Relaxed surfaces of AgPdZr2F11 (C2/m)

Miller indices refer to the conventional cell with roughly a = 9.4 Å, b = 7.0 Å, c = 7.8 Å, beta = 115.7°. A slab's termination, or an adsorbate's site, needn't be the most stable one. Unless it was free, the lattice is the bulk crystal's, which may come from another functional.

A (001) slab (6 Ag, 66 F, 6 Pd and 12 Zr atoms), relaxed in r2SCAN:
90
Lattice="5.882 0 0 2.4289 11.2457 0 0 0 36.0972" pbc="T T F"
F 1.739 2.835 7.613
F 7.095 8.653 8.136
Ag 7.865 11.028 8.208
F 3.955 1.444 8.59
Zr 2.439 2.505 9.362
F 1.406 0.699 9.57
F 5.714 6.371 9.726
F 3.659 4.047 9.771
Zr 6.606 8.134 9.979
F 4.874 9.149 10
F 0.855 3.418 10.221
F 7.662 9.9 10.313
F 2.371 7.167 10.623
Pd 5.269 4.725 11.163
F 3.135 1.879 11.259
Pd 3.657 10.453 11.266
F 6.474 8.103 12.027
F 5.817 0.591 12.247
F 6.95 5.484 12.331
F 3.966 6.004 12.284
F 5.452 10.908 12.373
F 4.88 3.157 12.6
F 3.188 8.811 12.59
Zr 4.092 1.312 13.046
Zr 2.306 6.988 12.963
F 2.55 1.978 14.03
F 2.539 5.399 14.445
F 7.035 7.603 14.423
F 6.742 11.01 14.496
F 3.725 7.389 14.588
Ag 5.249 9.165 14.61
F 5.263 1.859 14.739
Ag 1.031 3.601 14.733
F 5.226 5.043 15.312
F 3.518 10.729 15.254
Zr 5.49 0.301 16.237
Zr 3.719 5.952 16.161
F 2.796 4.142 16.598
F 6.98 9.769 16.64
F 0.817 1.878 16.782
F 4.952 7.496 16.764
F 3.887 1.22 17.064
F 2.168 6.858 17.072
Pd 2.459 2.53 18.049
F 4.502 5.345 18.036
Pd 6.614 8.153 18.049
F 2.845 10.96 18.061
F 1.031 3.84 19.034
F 5.178 9.447 19.025
F 4.101 3.182 19.315
F 2.395 8.809 19.333
F 2.122 0.918 19.5
F 6.249 6.537 19.458
Zr 5.31 4.758 19.86
Zr 3.627 10.353 19.936
F 5.574 0.017 20.785
F 3.828 5.577 20.844
Ag 3.886 1.459 21.364
F 5.537 3.201 21.358
Ag 2.098 7.141 21.487
F 3.622 8.917 21.509
F 6.486 5.296 21.601
F 6.194 8.702 21.675
F 4.807 10.906 21.652
F 2.368 3.081 22.068
Zr 0.826 3.748 23.051
Zr 5.04 9.317 23.134
F 5.92 1.903 23.497
F 4.159 7.494 23.508
F 1.895 5.397 23.724
F 3.38 10.301 23.813
F 6.279 10.821 23.766
F 4.983 4.469 23.851
F 6.755 8.202 24.07
F 1.783 3.181 24.838
Pd 3.69 5.852 24.831
Pd 5.531 0.334 24.934
F 4.975 9.138 25.474
F 5.567 6.405 25.784
F 4.062 1.641 25.876
F 2.472 7.157 26.097
Zr 6.623 8.171 26.118
F 1.259 1.013 26.326
F 7.515 9.934 26.371
F 3.512 4.361 26.527
Zr 2.478 2.555 26.735
F 0.963 3.615 27.508
Ag 5.363 5.277 27.889
F 6.133 7.652 27.961
F 3.179 2.225 28.484

A (110) slab (4 Ag, 44 F, 4 Pd and 8 Zr atoms), relaxed in r2SCAN with the first 20 atoms held:
60
Lattice="7.954 0 0 3.3813 10.8389 0 0 0 25.7914" pbc="T T F"
Pd 2.047 0.504 11.643
Ag 4.881 3.214 11.643
Pd 7.715 5.923 11.643
Ag 10.549 8.633 11.643
F 7.314 4.061 12.711
F 5.027 9.481 12.711
F 3.77 0.983 12.896
F 9.438 6.403 12.896
F 0.792 1.618 13.021
F 6.459 7.037 13.021
F 3.855 4.739 13.135
F 9.523 10.159 13.135
F 5.914 2.134 13.456
F 3.628 7.553 13.456
Zr 7.767 2.835 14.303
F 9.251 4.317 14.34
Zr 5.48 8.254 14.303
F 6.965 9.736 14.34
Zr 5.068 0.379 14.377
Zr 2.782 5.798 14.377
F 7.372 0.174 7.197
F 5.226 5.841 7.204
F 8.07 8.475 7.241
F 2.857 2.915 7.588
F 8.236 4.482 8.214
F 2.702 5.63 8.319
F 4.895 0.108 8.445
F 8.419 2.009 8.839
F 6.034 7.783 8.859
Zr 6.942 0.588 8.985
Zr 1.844 3.699 8.996
Zr 4.625 6.042 8.974
Zr 7.692 9 9.004
F 9.736 9.419 9.482
F 3.949 4.236 9.746
F 5.968 1.995 9.922
F 3.723 7.449 9.992
F 6.523 10.129 10.199
F 6.033 5.506 10.34
F 2.385 2.326 10.525
F 8.192 7.728 10.486
F 3.609 10.821 10.476
F 9.259 4.826 10.665
F 6.933 1.065 15.238
F 4.746 6.483 15.199
F 4.229 9.437 15.297
F 6.545 3.83 15.439
F 3.955 1.223 15.741
F 10.048 7.132 15.789
F 8.92 9.695 15.788
F 1.079 2.418 15.906
F 3.2 4.651 15.988
Pd 8.209 7.833 16.138
F 6.293 8.338 16.275
F 7.591 6.067 16.577
Ag 1.58 0.062 16.799
Pd 2.61 3.106 17.148
Ag 5.615 5.021 17.246
F 2.165 1.579 18.258
F 4.081 3.725 18.261

A (11-1) slab (8 Ag, 88 F, 8 Pd and 16 Zr atoms, net moment 4 μB), relaxed in r2SCAN with the first 74 atoms held:
120
Lattice="7.954 0 0 -1.5733 11.6583 0 0 0 35.0658" pbc="T T F"
F 3.848 5.048 11.694
F 3.062 10.878 11.694
F 1.016 4.45 12.007
F 0.23 10.279 12.007
F 1.484 1.412 12.486
Pd -0.239 2.753 12.516
F 5.992 4.094 12.547
F 0.697 7.241 12.486
Pd -1.026 8.582 12.516
F 5.205 9.924 12.547
F 6.459 1.056 13.026
F 5.673 6.885 13.026
F 3.628 0.458 13.339
F 2.841 6.287 13.339
Zr 4.694 5.237 13.667
Zr 3.907 11.066 13.667
F 3.62 3.687 14.177
F 2.834 9.516 14.177
F 0.162 3.037 14.644
F -0.625 8.867 14.644
Ag 2.595 1.728 15.025
F 6.178 4.642 15.025
Ag 1.808 7.557 15.025
F 5.392 10.471 15.025
F 5.027 0.418 15.405
F 4.241 6.247 15.405
F 0.782 5.598 15.872
F -0.004 11.427 15.872
Zr -0.291 4.047 16.382
Zr -1.078 9.876 16.382
F 1.562 2.998 16.711
F 0.775 8.827 16.711
F 6.684 2.4 17.024
F 5.897 8.229 17.024
Pd 5.429 0.702 17.533
F 6.365 5.19 17.502
Pd 4.642 6.531 17.533
F 5.578 11.019 17.502
F 3.705 2.044 17.563
F 2.919 7.873 17.563
F 3.386 4.834 18.042
F 2.6 10.663 18.042
F 0.555 4.236 18.355
F -0.232 10.065 18.355
Zr 2.407 3.186 18.684
Zr 1.621 9.016 18.684
F 1.334 1.636 19.194
F 0.547 7.465 19.194
F 5.83 0.987 19.661
F 5.043 6.816 19.661
F 3.892 2.592 20.041
Ag -0.478 5.506 20.041
F 3.105 8.421 20.041
Ag -1.265 11.335 20.041
F 1.954 4.196 20.422
F 1.168 10.026 20.422
F 6.45 3.547 20.888
F 5.663 9.376 20.888
Zr 5.377 1.997 21.399
Zr 4.59 7.826 21.399
F 7.229 0.947 21.727
F 6.443 6.776 21.727
F 4.398 0.349 22.04
F 3.611 6.178 22.04
F 4.079 3.139 22.519
Pd 2.356 4.481 22.549
F 3.292 8.969 22.519
Pd 1.569 10.31 22.549
F 0.632 5.822 22.58
F -0.154 11.651 22.58
F 1.1 2.783 23.059
F 0.313 8.613 23.059
F 6.222 2.185 23.371
F 5.436 8.015 23.371
F -0.497 6.374 7.103
F 0.588 2.173 7.692
F 6.088 11.239 7.861
F -0.077 8.927 7.978
F 5.534 2.121 8.145
F 5.159 8.052 8.191
Zr 6.834 7.178 8.706
Zr 7.2 1.433 8.83
Pd -0.173 10.71 8.781
F 5.939 5.585 9.417
Ag 4.385 3.821 9.573
F 2.407 5.091 9.668
F 1.553 10.598 9.745
F 1.298 0.739 9.873
F 0.518 6.748 9.939
Ag 4.268 9.486 9.955
F 6.583 0.063 10.123
F 7.335 2.702 10.354
F 6.514 8.425 10.408
F 3.804 1.72 10.634
F 3.071 7.685 10.869
Zr 2.002 6.097 11.328
Zr 2.811 0.246 11.432
Zr -0.695 6.988 23.634
Zr 0.114 1.137 23.738
F 5.427 11.207 24.197
F 6.266 5.513 24.432
F 2.735 4.532 24.712
F 1.983 10.467 24.658
F 3.487 7.17 24.943
F 1.598 0.486 25.126
Ag 4.229 9.406 25.111
F 0.818 6.495 25.192
F -1.01 8.294 25.321
F 7.664 2.143 25.397
Ag 5.686 3.412 25.493
F 4.131 1.649 25.649
Zr 2.87 5.801 26.236
Pd 0.716 8.182 26.285
Zr 3.236 0.056 26.36
F 4.536 5.113 26.921
F 3.338 10.84 26.875
F 0.62 9.965 27.088
F 2.409 7.653 27.205
F 1.528 5.061 27.374
F 2.614 0.86 27.963

A (133) slab (8 Ag, 88 F, 8 Pd and 16 Zr atoms, net moment 1.5 μB), relaxed in r2SCAN with the first 65 atoms held:
120
Lattice="10.506 0 0 2.36 14.4236 0 0 0 30.0827" pbc="T T F"
F 10.49 6.761 11.839
F 8.744 9.084 11.818
Pd 2.162 6.854 11.972
F 6.087 4.625 12.125
F 4.34 6.948 12.105
F 11.728 11.331 12.285
Zr 9.541 1.748 12.408
F 5.389 13.782 12.406
F 8.178 6.452 12.726
F 3.724 11.253 12.739
Ag 8.977 11.253 12.739
F 7.417 1.63 12.752
Zr 6.054 6.335 13.07
F 2.059 8.724 13.072
F 6.227 11.175 13.193
F 0.749 1.134 13.373
F 9.508 3.457 13.353
Pd 2.927 1.228 13.506
F 5.104 1.322 13.639
F 9.211 13.422 13.66
F 1.986 5.704 13.82
F 6.154 8.156 13.94
Zr 2.159 10.545 13.943
F 8.942 0.825 14.261
F 4.489 5.627 14.274
Ag 9.742 5.627 14.274
F 10.541 10.428 14.287
Zr 6.818 0.708 14.605
F 2.824 3.097 14.607
F 6.991 5.549 14.728
F 3.873 9.931 14.908
F 2.126 12.254 14.888
Pd 6.051 10.025 15.041
F 9.975 7.796 15.195
F 8.229 10.119 15.174
F 2.751 0.078 15.355
F 6.918 2.529 15.475
Zr 2.924 4.918 15.478
Ag 0 0 15.809
F 5.253 0 15.809
F 0.8 4.801 15.822
F 12.066 9.623 15.796
Zr 9.943 9.505 16.14
F 5.948 11.894 16.142
F 10.115 14.346 16.263
F 4.637 4.305 16.443
F 2.891 6.628 16.423
Pd 6.815 4.399 16.576
F 10.74 2.169 16.73
F 8.993 4.492 16.709
F 5.875 8.875 16.889
F 10.042 11.326 17.01
Zr 6.048 13.715 17.013
F 2.325 3.996 17.331
Ag 3.124 8.797 17.344
F 8.377 8.797 17.344
F 3.924 13.598 17.356
Zr 10.707 3.879 17.675
F 6.712 6.268 17.677
F 10.88 8.719 17.798
F 3.655 1.001 17.958
F 7.762 13.102 17.978
Pd 9.94 13.196 18.111
F 12.117 13.289 18.244
F 3.358 10.966 18.265
F 11.776 7.971 7.214
F 3.601 9.1 8.181
F 11.228 10.661 8.253
F 1.605 3.767 8.549
Zr 1.655 9.048 8.716
F 7.792 8.156 9.207
Ag 5.536 8.443 9.161
F 2.421 1.213 9.648
F 4.37 3.352 9.687
F 10.422 8.267 9.694
Zr 2.413 3.074 10.133
F 8.532 5.566 10.127
F 2.505 10.623 10.119
F 2.484 7.884 10.183
F 4.119 12.823 10.202
Ag 6.441 3.006 10.512
F 5.359 10.269 10.564
F 8.582 2.3 10.733
Zr 8.781 7.368 10.779
Pd 2.12 12.412 10.756
F 2.264 4.956 11.016
F 7.28 12.253 11.008
F 0.596 2.561 11.241
F 6.62 7.309 11.24
Zr 5.433 11.977 11.518
F 12.112 14.225 11.527
F 3.281 2.539 11.953
F 6.334 3.035 18.162
Zr 6.721 8.099 18.535
F 10.656 5.75 18.587
F 9.059 3.088 18.908
F 5.483 12.853 18.903
Ag 3.511 2.981 19.185
F 4.913 7.802 19.18
Zr 3.358 12.626 19.249
F 7.641 0.71 19.314
F 1.092 3.194 19.325
F 6.843 9.806 19.508
Pd 10.361 7.636 19.575
F 8.214 7.406 19.729
F 9.519 11.989 19.796
Zr 7.215 2.689 19.924
F 3.193 14.411 20.238
F 12.257 11.709 20.313
F 5.35 2.382 20.502
F 7.306 4.512 20.488
Ag 6.91 11.868 20.609
F 10.455 9.472 20.677
F 4.299 11.947 20.834
Pd 9.549 0.711 21
Zr 10.545 11.371 21.506
F 8.014 1.977 21.665
F 10.905 13.333 21.863
F 8.684 11.402 22.159
F 11.408 10.716 23.074

A (20-1) slab (6 Ag, 66 F, 6 Pd and 12 Zr atoms, net moment 1.2 μB), relaxed in r2SCAN with the first 38 atoms held:
90
Lattice="7.954 0 0 1.8081 12.5605 0 0 0 29.4752" pbc="T T F"
F 4.642 2.271 12.156
F 1.569 8.552 12.156
F 2.084 1.02 12.41
Pd 8.501 4.16 12.41
F 6.965 7.3 12.41
Pd 5.429 10.44 12.41
F 4.407 6.048 12.663
F 9.288 12.329 12.663
F 2.271 3.329 13.463
F 0.949 6.031 13.463
F 7.152 9.609 13.463
F 5.83 12.311 13.463
Zr 3.569 1.746 13.701
Zr 8.45 8.026 13.701
F 7.246 3.545 14.072
F 4.173 9.826 14.072
F 5.421 1.377 14.738
F 4.414 3.436 14.738
Ag 3.381 5.546 14.738
F 2.348 7.657 14.738
F 9.295 9.716 14.738
Ag 8.262 11.827 14.738
F 2.59 1.267 15.404
F 7.471 7.547 15.404
Zr 6.267 3.067 15.774
Zr 3.194 9.347 15.774
F 7.565 1.484 16.013
F 5.814 5.062 16.013
F 4.492 7.764 16.013
F 2.741 11.343 16.013
F 2.356 5.045 16.812
F 7.237 11.325 16.812
Pd 1.334 0.653 17.066
F 7.752 3.793 17.066
Pd 6.215 6.933 17.066
F 4.679 10.073 17.066
F 5.194 2.541 17.319
F 2.121 8.822 17.319
F 3.888 5.561 7.446
F 8.77 11.844 7.447
F 1.363 6.258 8.505
F 6.244 12.539 8.503
F 7.711 9.523 8.75
F 2.83 3.242 8.753
Zr 2.927 5.172 9.036
Zr 7.808 11.453 9.035
F 1.851 0.797 9.662
F 6.732 7.077 9.662
F 6.698 0.668 10.004
Ag 4.044 1.647 9.965
F 3.625 6.948 10.003
Ag 8.926 7.93 9.963
F 4.704 4.805 10.092
F 1.631 11.085 10.092
F 1.861 4.863 10.833
F 6.741 11.144 10.831
Zr 0.589 0.279 11.069
Zr 5.471 6.559 11.068
F 8.113 2.262 11.422
F 5.04 8.542 11.421
F 6.767 4.998 11.496
F 3.694 11.278 11.496
F 7.935 6.106 18.108
F 1.727 2.517 18.21
F 6.52 8.801 18.236
F 4.843 12.38 18.165
Zr 1.297 4.512 18.345
Zr 6.175 10.834 18.335
F 7.869 0.002 18.569
F 4.804 6.344 18.599
F 2.165 6.265 19.244
F 7.074 12.555 19.228
Ag 8.766 8.228 19.268
Ag 4.169 2.07 19.425
F 8.002 10.426 19.408
F 3.154 4.169 19.481
F 8.319 4.304 20.12
F 5.333 10.579 20.231
Zr 3.903 6.015 20.416
F 2.58 10.826 20.427
Zr 8.85 12.208 20.425
Pd 3.869 9.311 20.664
Pd 6.847 2.931 20.809
F 5.421 4.757 20.759
F 0.312 1.147 20.943
F 5.057 7.71 20.91
F 2.589 7.888 21.015
F 5.785 1.132 21.281
F 3.085 5.407 22.02
F 8.44 11.207 21.992

A (13-1) slab (6 Ag, 66 F, 6 Pd and 12 Zr atoms, net moment 2 μB), relaxed in r2SCAN with the first 33 atoms held:
90
Lattice="9.2385 0 0 0.0354 11.354 0 0 0 28.079" pbc="T T F"
F 5.145 11.247 11.612
F 0.529 5.08 11.71
Pd 7.722 5.775 11.935
F 5.677 6.471 12.16
F 1.061 0.304 12.258
Zr 3.878 7.347 12.443
F 2.067 8.044 12.669
F 7.232 3.88 12.902
F 3.103 5.423 13.025
Ag 0.035 9.201 13.043
F 4.655 9.201 13.043
F 6.171 1.626 13.062
F 2.042 3.169 13.185
F 7.242 10.359 13.418
Zr 5.431 11.055 13.643
F 8.213 6.745 13.829
F 3.597 0.577 13.927
Pd 1.552 1.273 14.152
F 8.745 1.969 14.377
F 4.164 7.156 14.475
Zr 6.946 2.845 14.661
F 5.135 3.542 14.886
F 1.096 10.732 15.12
F 6.171 0.92 15.242
Ag 3.103 4.699 15.261
F 7.722 4.699 15.261
F 0.035 8.478 15.279
F 5.145 10.02 15.402
F 1.071 5.856 15.635
Zr 8.499 6.553 15.861
F 2.042 2.242 16.047
F 6.7 7.429 16.144
Pd 4.655 8.125 16.369
F 7.433 4.951 6.739
F 4.893 6.425 8.035
F 3.961 9.522 8.243
Zr 6.468 5.353 8.307
F 0.64 8.083 8.262
F 5.394 3.68 8.375
F 6.883 9.392 8.632
F 9.123 10.807 8.588
Ag 2.854 7.585 8.669
F 7.604 6.957 8.826
Pd 3.693 2.279 8.901
F 5.031 0.616 8.955
F 2.108 0.742 9.165
F 2.493 4.093 9.409
Zr 8.549 8.935 9.427
Pd 4.575 10.299 9.878
F 8.237 1.663 10.014
F 7.115 4.71 10.106
Zr 0.525 0.474 10.315
F 1.142 9.726 10.38
Ag 6.036 2.201 10.661
F 4.188 8.451 10.71
F 3.068 6.171 10.81
F 1.296 2.431 10.889
F 8.155 10.502 10.854
F 8.358 7.787 11.114
Zr 2.333 4.178 11.427
F 4.204 3.53 11.458
F 2.598 8.712 16.438
F 7.285 2.699 16.728
Zr 0.858 9.668 16.931
F 8.272 10.37 17.205
F 4.219 6.22 17.335
F 1.721 0.137 17.43
F 3.447 3.86 17.421
F 9.209 7.7 17.478
F 8.118 5.506 17.626
Ag 6.456 0.465 17.902
F 4.224 1.31 18.024
Zr 2.379 2.004 18.116
F 0.858 3.382 18.079
F 5.058 8.861 18.38
Pd 7.965 3.649 18.462
F 1.302 9.326 18.788
F 5.856 4.179 18.989
Zr 4.083 5.056 18.967
F 7.748 1.913 19.237
F 1.681 1.281 19.72
F 3.266 3.383 19.741
F 2.556 6.03 19.72
Ag 0.301 6.623 19.672
F 5.172 6.61 19.887
F 6.464 10.441 20.008
F 8.541 4.558 20.071
Zr 5.876 8.617 20.187
F 7.629 7.841 20.435
F 4.847 8.743 21.76

A (021) slab (8 Ag, 88 F, 8 Pd and 16 Zr atoms), relaxed in r2SCAN with the first 58 atoms held:
120
Lattice="11.3541 0 0 2.3111 13.0877 0 0 0 29.1601" pbc="T T F"
F 1.189 2.354 11.787
F 11.234 5.653 11.832
F 8.022 8.898 11.787
F 6.713 12.197 11.832
Zr 0.498 0.571 12.189
Zr 7.33 7.115 12.189
F 7.668 2.538 12.269
F 3.146 9.082 12.269
F 9.925 1.492 12.476
F 6.46 5.324 12.533
F 5.403 8.036 12.476
F 13.292 11.868 12.533
F 2.354 0.05 13.015
Pd 5.771 3.322 13.015
F 9.187 6.594 13.015
Pd 12.603 9.866 13.015
F 5.081 1.319 13.497
F 11.914 7.863 13.497
F 1.616 5.151 13.554
F 8.449 11.695 13.554
F 3.874 4.106 13.761
Zr 11.043 6.072 13.84
F 10.706 10.649 13.761
Zr 6.522 12.616 13.84
F 0.307 0.99 14.198
F 10.352 4.29 14.243
F 7.14 7.534 14.198
F 5.831 10.834 14.243
Ag 9.201 2.248 14.58
Ag 4.68 8.792 14.58
F 8.05 0.206 14.917
F 3.529 6.75 14.917
F 6.741 3.505 14.963
F 2.22 10.049 14.963
Zr 2.838 4.967 15.32
Zr 9.67 11.511 15.32
F 3.175 0.39 15.399
F 10.008 6.934 15.399
F 12.265 5.888 15.606
F 7.743 12.432 15.606
F 1.967 3.176 15.663
F 8.8 9.72 15.663
Pd 1.278 1.174 16.145
F 4.694 4.446 16.145
Pd 8.111 7.718 16.145
F 11.527 10.989 16.145
F 7.421 5.715 16.627
F 2.9 12.259 16.627
F 8.478 3.003 16.684
F 3.956 9.547 16.684
F 10.735 1.957 16.891
F 6.214 8.501 16.891
Zr 6.551 3.924 16.971
Zr 2.029 10.468 16.971
F 2.647 5.386 17.328
F 9.48 11.93 17.328
F 5.86 2.142 17.373
F 12.692 8.685 17.373
F 5.294 1.743 7.38
F 12.138 8.278 7.384
Ag 5.229 5.84 8.579
Ag 12.069 12.38 8.583
F 8.744 1.261 8.763
F 3.561 3.733 8.806
F 6.34 3.945 8.812
F 4.22 7.809 8.763
F 10.403 10.278 8.796
F 13.181 10.484 8.816
Zr 5.02 2.454 9.134
Zr 11.857 8.995 9.134
F 3.897 0.804 9.557
F 10.727 7.351 9.558
Pd 10.131 5.383 10.012
Pd 5.61 11.925 10.012
F 6.637 1.574 10.12
F 2.114 8.11 10.125
F 9.486 3.406 10.316
F 4.964 9.95 10.318
F 10.641 0.814 10.388
F 6.119 7.359 10.388
F 8.259 6.181 10.638
F 3.738 12.726 10.638
Zr 8.664 1.587 10.75
Zr 4.143 8.131 10.751
F 4.715 3.12 11.118
F 3.757 6.221 11.112
F 11.548 9.665 11.117
F 10.586 12.767 11.112
Ag 2.545 4.24 11.492
Ag 9.378 10.782 11.494
Ag 4.516 0.237 17.785
F 2.465 1.575 17.84
Ag 11.348 6.78 17.785
F 9.298 8.119 17.84
F 10.233 4.79 17.926
F 5.711 11.334 17.925
Zr 9.734 2.935 18.486
F 5.5 4.795 18.504
Zr 5.213 9.479 18.486
F 12.333 11.339 18.504
F 8.848 1.031 18.615
F 4.326 7.575 18.615
F 7.754 3.768 18.711
F 3.233 10.312 18.711
F 11.797 2.942 19.048
F 7.276 9.487 19.047
Pd 3.723 5.648 19.121
Pd 10.556 12.191 19.121
F 2.985 3.807 19.703
F 9.818 10.351 19.703
F 0.888 0.39 19.836
F 7.719 6.934 19.836
F 3.822 0.982 19.916
Zr 2.056 1.907 19.941
F 10.654 7.525 19.916
Zr 8.889 8.451 19.941
F 9.612 2.907 20.38
F 5.091 9.452 20.38
F 1.877 2.285 21.794
F 8.709 8.83 21.793
